Relaxed point defects in La2O2Se (P-3m1)

Each is one defect in a periodic cell, named by the atoms that it adds and removes. Nearby atoms may have rearranged, and its site needn't be the most stable one. Unless it was free, the lattice is the bulk crystal's, which may come from another functional.

One O vacancy (La20O19Se10, charge +2), loosely relaxed in r2SCAN:
49
Lattice="-6.1404 -3.5452 -7.1696 -10.234 3.5452 0 4.0936 7.0903 -7.1696" pbc="T T T"
La -4.071 2.369 -12.273
La -10.243 5.917 -12.267
La -6.136 5.915 -12.257
O -12.267 4.748 -11.659
O -8.196 4.73 -11.674
O -3.954 4.799 -11.521
O -0.154 4.817 -11.506
O -4.137 2.349 -9.882
O -12.276 2.385 -9.892
O -8.178 2.354 -9.905
O -10.185 5.911 -9.872
O -6.169 5.852 -9.864
La -6.167 1.141 -9.278
La -10.222 1.236 -9.257
La -12.276 4.725 -9.25
La -8.207 4.672 -9.252
La -4.287 4.601 -9.161
La 0.186 4.63 -9.158
La -6.085 8.265 -9.24
Se -2.049 3.586 -7.277
Se -4.018 7.065 -7.272
Se -8.223 -0.005 -7.195
Se -4.075 0.032 -7.196
Se -8.118 7.064 -7.17
Se -0.028 7.079 -7.246
Se -12.291 0.073 -7.137
Se -6.177 3.486 -7.147
Se -10.246 3.556 -7.149
La -6.143 -1.181 -5.328
La -8.2 2.347 -5.096
La -12.294 2.389 -5.09
La -4.093 2.352 -5.088
La 0.009 2.363 -5.132
La -6.118 5.9 -5.11
La -2.043 5.907 -5.143
O -10.215 1.161 -4.461
O -2.075 1.185 -4.476
O -8.182 4.733 -4.494
O -4.087 4.718 -4.503
O 0.012 4.725 -4.52
O -6.133 0.999 -4.331
O -12.237 2.325 -2.699
O -8.147 2.421 -2.7
O -4.113 2.423 -2.693
O -0.02 2.355 -2.73
La -2.047 1.178 -2.076
La -8.202 4.778 -2.093
La -6.126 1.404 -1.982
Se -10.224 3.529 -0.036

One O vacancy (La20O19Se10, charge +1, atomic moments summing to 0.3 μB), relaxed in r2SCAN:
49
Lattice="-6.1404 -3.5452 -7.1696 -10.234 3.5452 0 4.0936 7.0903 -7.1696" pbc="T T T"
La -4.083 2.368 -12.278
La -10.236 5.913 -12.276
La -6.135 5.911 -12.271
O -12.273 4.742 -11.652
O -8.19 4.729 -11.661
O -4.015 4.767 -11.585
O -0.073 4.775 -11.578
O -12.274 2.378 -9.885
O -8.183 2.362 -9.887
O -4.116 2.359 -9.88
O -10.206 5.907 -9.875
O -6.152 5.878 -9.872
La -10.227 1.206 -9.251
La -6.154 1.164 -9.261
La -4.214 4.649 -9.201
La -12.278 4.727 -9.248
La -8.192 4.701 -9.248
La 0.126 4.656 -9.202
La -6.119 8.266 -9.239
Se -12.282 0.035 -7.153
Se -8.198 -0.002 -7.184
Se -4.084 0.01 -7.186
Se -10.239 3.546 -7.164
Se -6.158 3.515 -7.155
Se -2.047 3.572 -7.224
Se -8.156 7.083 -7.169
Se -4.06 7.076 -7.218
Se -0.013 7.083 -7.21
La -6.138 -1.18 -5.229
La -12.288 2.375 -5.098
La -8.191 2.354 -5.098
La -4.09 2.359 -5.102
La 0.004 2.366 -5.118
La -6.129 5.904 -5.109
La -2.043 5.908 -5.128
O -10.221 1.17 -4.464
O -2.065 1.177 -4.474
O -8.187 4.727 -4.484
O -4.091 4.721 -4.49
O 0.007 4.724 -4.497
O -6.137 1.084 -4.405
O -12.257 2.346 -2.701
O -8.169 2.392 -2.699
O -4.102 2.395 -2.701
O -0.006 2.363 -2.715
La -2.042 1.182 -2.076
La -8.19 4.752 -2.087
La -6.133 1.329 -2.029
Se -10.229 3.538 -0.022

One Se vacancy (La20O20Se9, charge +2), loosely relaxed in r2SCAN:
49
Lattice="-6.1404 -3.5452 -7.1696 -10.234 3.5452 0 4.0936 7.0903 -7.1696" pbc="T T T"
La -6.118 5.874 -12.317
La -4.152 2.311 -12.187
La -10.143 5.879 -12.186
O -4.014 4.675 -11.664
O -0.043 4.705 -11.65
O -12.261 4.824 -11.672
O -8.181 4.707 -11.628
O -8.183 2.343 -9.867
O -12.279 2.397 -9.91
O -6.101 5.889 -9.905
O -4.119 2.339 -9.844
O -10.186 5.898 -9.844
O -2.038 5.956 -9.838
La -6.139 8.176 -9.346
La -6.16 1.142 -9.2
La -10.226 1.193 -9.248
La -12.27 4.742 -9.233
La -8.163 4.696 -9.207
La -4.072 4.715 -9.223
La 0.017 4.733 -9.218
Se -8.158 -0.09 -7.172
Se -4.143 -0.058 -7.167
Se -12.342 -0.009 -7.178
Se -10.234 3.543 -7.172
Se -6.135 3.541 -7.175
Se -2.04 3.54 -7.183
Se -8.139 7.148 -7.182
Se 0.07 7.089 -7.174
Se -4.115 7.166 -7.183
La -6.114 5.945 -5.154
La -12.29 2.343 -5.137
La -0.002 2.349 -5.124
La -8.2 2.369 -5.126
La -4.108 2.386 -5.146
La -2.053 5.888 -5.106
La -6.139 -1.098 -5.006
O -10.233 1.128 -4.514
O -2.085 1.182 -4.51
O -8.156 4.748 -4.507
O -4.093 4.738 -4.486
O -6.173 1.19 -4.448
O 0.009 4.694 -4.445
O -0.01 2.259 -2.684
O -12.231 2.379 -2.704
O -8.267 2.412 -2.685
O -4.094 2.372 -2.726
La -2.129 1.204 -2.169
La -8.114 4.777 -2.164
La -6.161 1.213 -2.035

One Se vacancy (La20O20Se9, charge -2), relaxed in r2SCAN:
49
Lattice="-6.1404 -3.5452 -7.1696 -10.234 3.5452 0 4.0936 7.0903 -7.1696" pbc="T T T"
La -10.226 5.934 -12.274
La -6.132 5.894 -12.269
La -4.098 2.266 -12.227
O -8.175 4.743 -11.653
O -0.002 4.737 -11.653
O -12.172 4.799 -11.677
O -4.083 4.767 -11.655
O -12.159 2.302 -9.854
O -8.199 2.384 -9.872
O -4.098 2.5 -9.859
O -10.214 5.925 -9.87
O -6.139 5.916 -9.871
O -2.027 5.907 -9.871
La -6.051 1.136 -9.294
La -10.194 1.172 -9.253
La -12.354 4.677 -9.289
La -6.131 8.297 -9.25
La -8.19 4.726 -9.247
La 0.001 4.705 -9.243
La -4.094 4.751 -9.245
Se -12.289 0.007 -7.187
Se -8.161 -0.039 -7.179
Se -4.105 -0.021 -7.165
Se -6.136 3.542 -7.176
Se -2.034 3.53 -7.18
Se -10.24 3.553 -7.175
Se -8.168 7.104 -7.189
Se -4.114 7.122 -7.172
Se 0.018 7.077 -7.166
La -6.143 -1.213 -5.103
La -8.18 2.333 -5.109
La -12.274 2.379 -5.109
La -4.085 2.358 -5.108
La 0.083 2.402 -5.065
La -6.22 5.946 -5.058
La -2.078 5.912 -5.1
O -10.246 1.177 -4.482
O -6.135 1.167 -4.481
O -2.063 1.159 -4.485
O -8.183 4.582 -4.494
O -4.073 4.7 -4.482
O -0.113 4.783 -4.499
O -12.27 2.348 -2.699
O -8.189 2.319 -2.697
O -4.101 2.342 -2.7
O -0.101 2.278 -2.677
La -6.141 1.188 -2.081
La -2.053 1.15 -2.082
La -8.18 4.816 -2.124

One Se vacancy (La20O20Se9, charge +1, atomic moments summing to 0.2 μB), relaxed in r2SCAN:
49
Lattice="-6.1404 -3.5452 -7.1696 -10.234 3.5452 0 4.0936 7.0903 -7.1696" pbc="T T T"
La -6.13 5.895 -12.294
La -4.116 2.342 -12.236
La -10.201 5.896 -12.235
O -4.053 4.702 -11.661
O -0.02 4.713 -11.654
O -12.275 4.768 -11.661
O -8.193 4.726 -11.643
O -12.287 2.371 -9.888
O -8.183 2.355 -9.873
O -4.1 2.353 -9.865
O -10.215 5.903 -9.863
O -6.12 5.91 -9.887
O -2.039 5.925 -9.862
La -6.137 8.235 -9.288
La -10.229 1.181 -9.249
La -6.146 1.167 -9.228
La -12.278 4.729 -9.239
La -8.177 4.717 -9.234
La -4.084 4.72 -9.24
La 0.009 4.725 -9.236
Se -12.313 -0.001 -7.177
Se -8.174 -0.04 -7.177
Se -4.113 -0.036 -7.174
Se -10.233 3.536 -7.175
Se -6.136 3.543 -7.176
Se -2.041 3.546 -7.179
Se -8.163 7.12 -7.178
Se -4.1 7.124 -7.177
Se 0.04 7.085 -7.175
La -6.138 -1.152 -5.064
La -12.283 2.358 -5.117
La -8.189 2.362 -5.111
La -4.097 2.367 -5.12
La 0.004 2.354 -5.115
La -6.128 5.917 -5.125
La -2.046 5.902 -5.103
O -10.235 1.158 -4.49
O -6.154 1.172 -4.466
O -2.06 1.18 -4.49
O -8.174 4.73 -4.488
O -4.09 4.728 -4.48
O 0.013 4.712 -4.466
O 0.001 2.316 -2.693
O -12.254 2.371 -2.699
O -8.221 2.381 -2.69
O -4.082 2.358 -2.71
La -6.142 1.187 -2.059
La -2.072 1.188 -2.118
La -8.158 4.742 -2.117

One La vacancy (La19O20Se10, charge -3), loosely relaxed in r2SCAN:
49
Lattice="-6.1404 -3.5452 -7.1696 -10.234 3.5452 0 4.0936 7.0903 -7.1696" pbc="T T T"
Se -2.049 3.552 -14.317
La -4.093 2.386 -12.282
La -10.249 5.92 -12.294
La -6.132 5.922 -12.285
O -12.295 4.671 -11.651
O -8.195 4.711 -11.671
O -4.502 4.506 -11.557
O -9.847 8.036 -11.568
O -12.273 2.317 -9.886
O -4.053 2.311 -9.854
O -8.173 2.374 -9.895
O -10.273 5.835 -9.859
O -6.201 5.984 -9.853
O -2.057 5.905 -9.717
La -8.193 4.744 -9.274
La -0.045 4.746 -9.32
La -4.067 4.754 -9.315
La -10.205 1.147 -9.239
La -6.113 1.173 -9.209
La -12.295 4.685 -9.231
La -6.182 8.312 -9.224
Se -12.272 -0.038 -7.237
Se -8.172 0.017 -7.179
Se -4.092 -0.021 -7.182
Se -10.213 3.548 -7.192
Se -2.035 3.538 -7.182
Se -6.125 3.578 -7.22
Se -8.225 7.078 -7.18
Se -4.108 7.08 -7.176
Se -0.011 7.088 -7.198
La -8.176 2.346 -5.112
La -4.094 2.335 -5.121
La -12.302 2.355 -5.112
La -0.006 2.361 -5.1
La -6.143 5.894 -5.1
La -2.038 5.911 -5.117
O -10.257 1.209 -4.479
O -2.004 1.198 -4.466
O -8.203 4.732 -4.471
O -4.075 4.725 -4.485
O -0.013 4.712 -4.468
O -6.136 1.638 -4.396
O -12.284 2.442 -2.677
O -8.264 2.358 -2.68
O -4.011 2.356 -2.693
O 0.024 2.378 -2.697
La -6.145 1.137 -2.149
La -2.02 1.199 -2.023
La -8.207 4.704 -2.037

One La vacancy (La19O20Se10, charge -2, atomic moments summing to 0.6 μB), loosely relaxed in r2SCAN:
49
Lattice="-6.1404 -3.5452 -7.1696 -10.234 3.5452 0 4.0936 7.0903 -7.1696" pbc="T T T"
La -4.098 2.39 -12.286
La -10.242 5.916 -12.278
La -6.147 5.901 -12.251
O -12.297 4.679 -11.657
O -8.204 4.701 -11.658
O -9.84 8.027 -11.558
O -4.496 4.509 -11.549
O -12.275 2.321 -9.89
O -4.054 2.303 -9.86
O -8.178 2.355 -9.897
O -10.279 5.825 -9.851
O -6.209 5.977 -9.839
O -2.057 5.906 -9.702
La -10.225 1.164 -9.285
La -6.107 1.196 -9.255
La -12.294 4.698 -9.251
La -8.197 4.738 -9.264
La -0.047 4.748 -9.31
La -4.066 4.756 -9.307
La -6.179 8.3 -9.224
Se -12.246 -0.028 -7.237
Se -4.13 -0.033 -7.167
Se -10.222 3.507 -7.191
Se -2.042 3.52 -7.185
Se -6.135 3.561 -7.222
Se -8.231 7.08 -7.18
Se -4.111 7.095 -7.179
Se -0.001 7.11 -7.199
Se -6.142 -3.488 -7.143
Se -8.118 -0.012 -7.141
La -12.289 2.336 -5.091
La -4.095 2.346 -5.118
La -8.166 2.366 -5.079
La -0.012 2.363 -5.107
La -6.149 5.901 -5.117
La -2.035 5.912 -5.131
O -10.242 1.199 -4.472
O -2.011 1.19 -4.479
O -8.208 4.741 -4.478
O -4.08 4.736 -4.502
O -0.013 4.716 -4.486
O -6.134 1.635 -4.389
O -12.274 2.437 -2.67
O -8.263 2.371 -2.664
O -3.997 2.377 -2.69
O 0.02 2.385 -2.703
La -6.139 1.132 -2.143
La -2.03 1.183 -2.06
La -8.205 4.71 -2.063

One interstitial O atom (La20O21Se10, charge -2), loosely relaxed in r2SCAN:
51
Lattice="-6.1404 -3.5452 -7.1696 -10.234 3.5452 0 4.0936 7.0903 -7.1696" pbc="T T T"
La -6.2 5.921 -12.309
La -3.971 2.427 -12.22
La -10.356 5.969 -12.209
O -12.274 4.541 -11.712
O -8.174 4.695 -11.667
O -4.248 4.804 -11.718
O 0.163 4.817 -11.711
O -2.046 3.541 -10.808
O -12.273 2.328 -9.899
O -8.205 2.346 -9.892
O -4.246 2.265 -9.855
O -6.134 5.929 -9.892
O -2.042 6.084 -9.851
O -10.075 5.825 -9.844
La -3.963 4.663 -9.351
La -6.183 1.133 -9.258
La -10.247 1.199 -9.261
La -8.121 4.709 -9.254
La -0.101 4.657 -9.343
La -12.28 4.859 -9.347
La -6.15 8.251 -9.262
Se -12.318 0.015 -7.189
Se -8.194 -0.032 -7.179
Se -4.094 0 -7.197
Se -6.098 3.514 -7.21
Se -2.046 3.534 -7.175
Se -10.219 3.57 -7.212
Se -8.193 7.111 -7.19
Se -4.09 7.095 -7.201
Se 0.018 7.061 -7.196
La -6.128 5.853 -5.152
La -8.166 2.337 -5.132
La -4.097 2.34 -5.125
La -12.233 2.401 -5.14
La 0.017 2.392 -5.134
La -2.039 5.92 -5.133
La -6.132 -1.329 -5.042
O -10.213 1.195 -4.497
O -6.137 1.225 -4.493
O -2.04 1.205 -4.492
O -8.194 4.706 -4.508
O -4.081 4.699 -4.495
O -0.048 4.695 -4.498
O 0.004 2.326 -2.727
O -12.245 2.385 -2.724
O -8.199 2.38 -2.726
O -4.075 2.373 -2.717
La -6.143 1.228 -2.075
La -2.056 1.151 -2.087
La -8.173 4.744 -2.103
Se -10.222 3.543 -0.057

One interstitial Se atom (La20O20Se11, charge -1, atomic moments summing to 0.8 μB), loosely relaxed in r2SCAN:
51
Lattice="-6.1404 -3.5452 -7.1696 -10.234 3.5452 0 4.0936 7.0903 -7.1696" pbc="T T T"
La -4.135 2.28 -12.293
La -10.195 5.862 -12.328
La -6.148 5.919 -12.267
O -12.284 4.431 -11.7
O -8.167 4.691 -11.676
O 0.216 4.863 -11.652
O -4.224 4.796 -11.622
Se -2.042 3.541 -10.757
O -4.307 2.229 -9.863
O -8.21 2.349 -9.897
O -10.097 5.836 -9.894
O -12.286 2.26 -9.844
O -6.157 5.934 -9.843
O -2.037 6.196 -9.815
La -12.315 4.652 -9.263
La -8.175 4.709 -9.251
La -6.196 1.138 -9.242
La -10.226 1.176 -9.24
La -4.128 4.765 -9.186
La 0.05 4.805 -9.221
La -6.131 8.282 -9.229
Se -12.276 0.021 -7.153
Se -4.092 -0.001 -7.175
Se -6.14 3.505 -7.199
Se -2.047 3.531 -7.167
Se -10.212 3.558 -7.21
Se -8.197 7.064 -7.19
Se -4.094 7.094 -7.176
Se 0.022 7.11 -7.155
Se -8.198 -0.015 -7.138
La -6.099 -1.116 -5.081
La -12.22 2.395 -5.112
La -8.184 2.363 -5.105
La -4.066 2.367 -5.114
La -0.008 2.351 -5.12
La -6.144 5.818 -5.124
La -2.055 5.89 -5.13
O -10.202 1.188 -4.459
O -2.036 1.199 -4.472
O -6.126 1.278 -4.503
O -8.226 4.697 -4.48
O -4.075 4.696 -4.48
O -0.06 4.674 -4.52
O -0.004 2.334 -2.706
O -12.215 2.412 -2.662
O -8.2 2.387 -2.696
O -4.049 2.387 -2.697
La -2.033 1.19 -2.057
La -6.129 1.263 -2.055
La -8.207 4.716 -2.063
Se -10.228 3.548 -0.011

One interstitial La atom (La21O20Se10, charge +3), loosely relaxed in r2SCAN:
51
Lattice="-6.1404 -3.5452 -7.1696 -10.234 3.5452 0 4.0936 7.0903 -7.1696" pbc="T T T"
Se -2.054 3.546 -14.235
La -4.402 2.151 -12.469
La -9.887 5.758 -12.469
La -6.04 5.931 -12.268
O -8.087 4.674 -11.686
O -0.026 4.699 -11.656
O -12.285 4.765 -11.657
O -4.039 4.71 -11.639
La -2.054 3.53 -11.155
O -4.036 2.393 -9.982
O -2.026 5.846 -9.975
O -10.275 5.943 -9.98
O -12.294 2.335 -9.869
O -8.174 2.349 -9.904
O -6.152 5.917 -9.86
La -10.218 1.159 -9.254
La -6.141 1.187 -9.264
La -8.205 4.69 -9.257
La 0.138 4.81 -9.152
La -6.126 8.293 -9.245
La -12.254 4.549 -9.142
La -4.249 4.782 -9.115
Se -2.033 3.528 -7.274
Se -12.21 -0.005 -7.206
Se -8.186 0.04 -7.203
Se -4.07 0.018 -7.197
Se -10.231 3.52 -7.182
Se -6.169 3.541 -7.184
Se -8.191 7.007 -7.202
Se -4.085 7.082 -7.194
Se -0.039 7.133 -7.19
La -6.132 -0.817 -5.286
La -12.278 2.341 -5.098
La -0.039 2.276 -5.117
La -8.219 2.426 -5.115
La -4.047 2.425 -5.134
La -2.091 5.844 -5.138
La -6.164 5.903 -5.101
O -10.23 1.189 -4.467
O -2.053 1.155 -4.487
O -6.127 1.289 -4.524
O -0.083 4.645 -4.526
O -8.207 4.732 -4.472
O -4.11 4.739 -4.496
O -12.256 2.382 -2.682
O -8.184 2.365 -2.695
O -4.076 2.363 -2.724
O -0.005 2.36 -2.693
La -6.124 1.19 -2.119
La -2.038 1.214 -2.077
La -8.205 4.703 -2.069

One interstitial La atom (La21O20Se10, charge +2, atomic moments summing to 0.7 μB), loosely relaxed in r2SCAN:
51
Lattice="-6.1404 -3.5452 -7.1696 -10.234 3.5452 0 4.0936 7.0903 -7.1696" pbc="T T T"
Se -2.025 3.549 -14.243
La -9.977 5.803 -12.459
La -4.265 2.24 -12.439
La -6.07 5.923 -12.295
O -8.123 4.688 -11.708
O -12.289 4.717 -11.621
O -4.071 4.737 -11.613
O 0.023 4.712 -11.643
La -2.033 3.54 -10.799
O -10.248 5.889 -9.966
O -2.04 5.907 -9.953
O -12.293 2.274 -9.875
O -8.18 2.353 -9.932
O -4.105 2.375 -9.931
O -6.194 5.938 -9.867
La -10.201 1.139 -9.28
La -6.133 1.193 -9.289
La -8.242 4.704 -9.276
La -6.126 8.315 -9.253
La -12.274 4.471 -9.137
La -4.33 4.815 -9.123
La 0.178 4.842 -9.134
Se -2.053 3.526 -7.328
Se -12.223 -0.008 -7.214
Se -8.183 0.038 -7.208
Se -4.089 0.001 -7.206
Se -10.222 3.501 -7.196
Se -6.19 3.536 -7.189
Se -8.165 7.017 -7.206
Se -4.088 7.085 -7.207
Se -0.025 7.156 -7.197
La -6.139 -0.93 -5.27
La -4.06 2.401 -5.157
La -2.065 5.856 -5.16
La -12.284 2.348 -5.116
La -0.021 2.308 -5.139
La -8.213 2.404 -5.116
La -6.163 5.908 -5.112
O -10.232 1.187 -4.478
O -2.047 1.182 -4.512
O -6.121 1.262 -4.532
O -8.211 4.724 -4.485
O -4.093 4.725 -4.525
O -0.061 4.663 -4.541
O -12.218 2.422 -2.695
O -8.184 2.358 -2.703
O -4.061 2.361 -2.748
O 0.004 2.356 -2.717
La -6.112 1.177 -2.128
La -2.019 1.227 -2.088
La -8.215 4.684 -2.076

O in place of one La atom (La19O21Se10, charge +1), loosely relaxed in r2SCAN:
50
Lattice="-6.1404 -3.5452 -7.1696 -10.234 3.5452 0 4.0936 7.0903 -7.1696" pbc="T T T"
La -4.095 2.262 -12.291
La -6.068 5.829 -12.265
La -10.108 5.939 -12.313
O -12.171 4.74 -11.732
O -8.137 4.707 -11.706
O -9.851 8.159 -11.654
O -4.624 4.266 -11.508
O -3.249 6.625 -10.478
O -8.134 2.336 -9.941
O -12.256 2.397 -9.934
O -10.163 5.905 -9.917
O -2.056 5.949 -9.877
O -6.198 5.952 -9.868
O -4.033 2.031 -9.827
La -10.21 1.239 -9.359
La -6.148 1.174 -9.392
La 0.097 4.739 -9.374
La -12.134 4.755 -9.375
La -8.128 4.717 -9.291
La -4.114 4.712 -9.308
La -6.023 8.205 -9.327
Se -12.194 0.077 -7.276
Se -6.086 3.48 -7.276
Se -1.996 3.525 -7.298
Se -8.137 7.11 -7.262
Se 0.067 7.097 -7.321
Se -10.187 3.496 -7.242
Se -4.046 7.14 -7.206
Se -6.068 -3.299 -7.075
Se -7.878 -0.123 -7.074
Se -5.864 -1.077 -6.29
La 0.029 2.333 -5.217
La -6.085 5.941 -5.211
La -1.975 5.95 -5.219
La -12.111 2.29 -5.098
La -8.065 2.39 -5.101
La -4.003 2.503 -5.123
O -2.021 1.131 -4.602
O -0.015 4.66 -4.571
O -8.146 4.77 -4.562
O -4.046 4.807 -4.562
O -10.118 1.147 -4.533
O -5.99 1.783 -4.424
O 0.051 2.352 -2.756
O -12.114 2.384 -2.711
O -8.223 2.508 -2.696
O -3.847 2.498 -2.717
La -1.997 1.159 -2.207
La -6.107 1.258 -2.156
La -8.135 4.746 -2.213

O in place of one La atom (La19O21Se10, charge +3), loosely relaxed in r2SCAN:
50
Lattice="-6.1404 -3.5452 -7.1696 -10.234 3.5452 0 4.0936 7.0903 -7.1696" pbc="T T T"
La -4.148 2.308 -12.246
La -6.148 5.807 -12.236
La -10.145 5.877 -12.2
O -12.256 4.766 -11.716
O -4.412 4.467 -11.561
O -8.196 4.661 -11.643
O -9.862 8.059 -11.522
O -8.205 2.283 -9.895
O -12.31 2.359 -9.947
O -2.055 6.143 -9.903
O -4.107 2.214 -9.847
O -10.228 5.81 -9.829
O -6.176 5.888 -9.835
La -6.166 1.155 -9.353
La -10.278 1.208 -9.343
La -4.172 4.643 -9.302
La -12.247 4.718 -9.329
La 0.1 4.685 -9.282
La -6.116 8.164 -9.294
La -8.194 4.657 -9.219
Se -2.083 3.519 -7.261
Se -12.305 0.085 -7.178
Se -10.25 3.444 -7.186
Se -6.155 3.426 -7.166
Se -8.159 7.102 -7.219
Se -4.1 7.096 -7.207
Se 0.066 7.08 -7.24
Se -7.985 -0.226 -7.072
Se -4.301 -0.21 -7.066
Se -6.135 -1.627 -6.629
La -0.012 2.335 -5.206
La -6.141 5.906 -5.197
La -2.047 5.882 -5.16
La -12.24 2.299 -5.062
La -8.224 2.339 -5.061
La -4.073 2.379 -5.106
O -2.108 1.192 -4.555
O -8.192 4.683 -4.553
O -10.167 1.123 -4.487
O -4.115 4.707 -4.539
O -0.016 4.69 -4.543
O -6.136 1.042 -4.256
O -6.226 -0.463 -4.161
O -0.007 2.327 -2.794
O -8.219 2.419 -2.657
O -4.084 2.409 -2.711
O -12.129 2.431 -2.634
La -2.073 1.192 -2.205
La -8.174 4.753 -2.222
La -6.132 1.329 -1.835

O in place of one La atom (La19O21Se10, charge -1), loosely relaxed in r2SCAN:
50
Lattice="-6.1404 -3.5452 -7.1696 -10.234 3.5452 0 4.0936 7.0903 -7.1696" pbc="T T T"
La -4.091 2.387 -12.283
La -10.252 5.926 -12.28
La -6.146 5.925 -12.274
O -8.202 4.718 -11.667
O -12.293 4.692 -11.65
O -4.517 4.511 -11.542
O -9.827 8.038 -11.523
O -2.05 6.129 -10.051
O -12.269 2.344 -9.888
O -8.176 2.383 -9.884
O -4.082 2.333 -9.845
O -10.251 5.851 -9.836
O -6.199 5.973 -9.833
La -10.207 1.194 -9.252
La -8.207 4.731 -9.263
La -4.208 4.692 -9.318
La 0.1 4.694 -9.303
La -6.131 1.16 -9.212
La -12.299 4.714 -9.232
La -6.137 8.325 -9.217
Se -8.227 0.035 -7.194
Se -4.068 0.026 -7.181
Se -12.276 0.073 -7.173
Se -10.228 3.553 -7.163
Se -2.046 3.606 -7.242
Se -8.182 7.089 -7.192
Se -4.083 7.06 -7.205
Se -0.026 7.076 -7.22
Se -6.147 3.521 -7.145
La -8.255 2.336 -5.114
La -4.028 2.34 -5.123
La -12.321 2.387 -5.1
La 0.013 2.382 -5.106
La -6.139 5.901 -5.09
La -2.023 5.918 -5.105
O -10.22 1.249 -4.461
O -2.05 1.265 -4.467
O -8.205 4.723 -4.482
O -4.062 4.705 -4.503
O -0.006 4.707 -4.479
O -6.032 -0.484 -4.313
O -6.16 0.997 -4.334
O -8.131 2.389 -2.707
O -4.152 2.384 -2.722
O 0.011 2.374 -2.699
O -12.252 2.45 -2.665
La -2.025 1.216 -2.017
La -8.207 4.759 -2.042
La -6.138 1.326 -1.895
Se -10.228 3.543 -0.012

O in place of one La atom (La19O21Se10, charge -3), loosely relaxed in r2SCAN:
50
Lattice="-6.1404 -3.5452 -7.1696 -10.234 3.5452 0 4.0936 7.0903 -7.1696" pbc="T T T"
La -4.078 2.319 -12.284
La -10.26 5.849 -12.282
La -6.124 5.871 -12.28
O -12.295 4.57 -11.653
O -8.192 4.67 -11.666
O -4.49 4.449 -11.566
O -9.877 7.979 -11.572
O -12.269 2.225 -9.896
O -8.165 2.321 -9.885
O -4.034 2.255 -9.861
O -10.283 5.777 -9.858
O -6.198 5.917 -9.857
O -2.056 5.901 -9.725
La -10.204 1.053 -9.265
La -8.197 4.678 -9.271
La -4.062 4.709 -9.331
La -0.053 4.704 -9.327
La -6.106 1.121 -9.209
La -12.292 4.612 -9.246
La -6.204 8.236 -9.218
Se -6.116 3.508 -7.256
Se -12.277 -0.092 -7.227
Se -4.089 -0.064 -7.182
Se -8.172 -0.021 -7.161
Se -10.233 3.483 -7.201
Se -2.026 3.49 -7.2
Se -8.23 7.008 -7.18
Se -4.108 7.022 -7.17
Se -0.003 7.046 -7.197
Se -6.125 10.573 -7.139
La -12.334 2.299 -5.115
La -8.269 2.336 -5.131
La -4.001 2.333 -5.139
La -0.007 2.334 -5.104
La -6.136 5.764 -5.094
La -2.01 5.883 -5.114
O -10.295 1.164 -4.498
O -1.982 1.151 -4.484
O -6.135 1.36 -4.501
O -8.275 4.701 -4.481
O -3.985 4.696 -4.5
O 0.002 4.673 -4.467
O -6.132 2.792 -4.038
O -8.34 2.242 -2.664
O -3.925 2.252 -2.669
O 0.038 2.328 -2.686
O -12.305 2.381 -2.681
La -6.147 1.107 -2.075
La -8.2 4.617 -2.057
La -1.989 1.131 -2.012

O in place of one La atom (La19O21Se10, charge -5), relaxed in r2SCAN:
50
Lattice="-6.1404 -3.5452 -7.1696 -10.234 3.5452 0 4.0936 7.0903 -7.1696" pbc="T T T"
La -4.055 2.31 -12.329
La -10.195 5.877 -12.318
La -6.046 5.957 -12.254
O -12.238 4.622 -11.691
O -8.197 4.642 -11.715
O -4.583 4.365 -11.6
O -9.772 7.968 -11.59
O -4.092 7.098 -10.465
O -4.003 2.192 -9.921
O -12.205 2.311 -9.899
O -8.129 2.308 -9.922
O -10.243 5.782 -9.877
O -6.41 5.914 -9.883
O -1.803 5.753 -9.727
La -3.993 4.946 -9.48
La -10.169 1.079 -9.278
La -6.062 1.182 -9.261
La -12.257 4.681 -9.271
La -8.193 4.667 -9.293
La 0.112 4.676 -9.305
La -5.995 8.214 -9.342
Se -12.227 -0.091 -7.287
Se -6.062 3.569 -7.285
Se -8.141 0.008 -7.22
Se -4.049 0.015 -7.196
Se -10.189 3.49 -7.204
Se -1.984 3.523 -7.219
Se -8.13 7.025 -7.188
Se 0.023 7.088 -7.244
Se -6.101 10.585 -7.173
Se -4.068 7.036 -7.137
La -4.003 2.372 -5.153
La -1.966 5.906 -5.153
La -8.155 2.248 -5.07
La -12.293 2.343 -5.141
La 0.051 2.322 -5.13
La -6.096 5.841 -5.12
O -10.325 1.258 -4.58
O -1.943 1.177 -4.516
O -4.013 4.725 -4.523
O 0.03 4.669 -4.523
O -8.156 4.771 -4.523
O -6.045 1.78 -4.434
O -12.23 2.43 -2.708
O -3.879 2.373 -2.749
O 0.057 2.382 -2.721
O -8.285 2.592 -2.697
La -6.268 0.978 -2.3
La -1.977 1.155 -2.065
La -8.159 4.746 -2.056

O in place of one La atom (La19O21Se10, charge +2, atomic moments summing to 0.6 μB), loosely relaxed in r2SCAN:
50
Lattice="-6.1404 -3.5452 -7.1696 -10.234 3.5452 0 4.0936 7.0903 -7.1696" pbc="T T T"
La -4.139 2.332 -12.241
La -6.165 5.829 -12.239
La -10.174 5.898 -12.204
O -12.265 4.755 -11.703
O -8.219 4.669 -11.643
O -4.475 4.464 -11.529
O -9.818 8.047 -11.49
O -12.298 2.337 -9.949
O -8.189 2.288 -9.894
O -2.06 6.119 -9.932
O -4.101 2.235 -9.841
O -10.235 5.814 -9.822
O -6.196 5.911 -9.82
La -6.146 1.129 -9.308
La -10.257 1.183 -9.327
La -12.263 4.701 -9.301
La -4.183 4.651 -9.293
La 0.108 4.688 -9.27
La -6.115 8.183 -9.279
La -8.204 4.658 -9.225
Se -2.063 3.54 -7.261
Se -12.312 0.064 -7.18
Se -10.236 3.45 -7.185
Se -6.148 3.43 -7.161
Se -8.155 7.105 -7.207
Se -4.096 7.096 -7.199
Se 0.04 7.072 -7.229
Se -4.117 -0.162 -7.129
Se -8.182 -0.141 -7.142
Se -6.173 -1.654 -6.715
La 0.004 2.34 -5.194
La -6.129 5.896 -5.18
La -12.244 2.32 -5.063
La -8.228 2.315 -5.081
La -4.056 2.336 -5.127
La -2.041 5.879 -5.142
O -8.179 4.674 -4.553
O -10.182 1.14 -4.468
O -2.082 1.207 -4.533
O -4.095 4.686 -4.538
O -0.003 4.698 -4.527
O -6.143 1.018 -4.291
O -6.218 -0.495 -4.203
O 0.005 2.335 -2.819
O -8.207 2.404 -2.663
O -4.107 2.378 -2.73
O -12.126 2.448 -2.609
La -2.067 1.205 -2.17
La -8.174 4.751 -2.202
La -6.136 1.309 -1.862
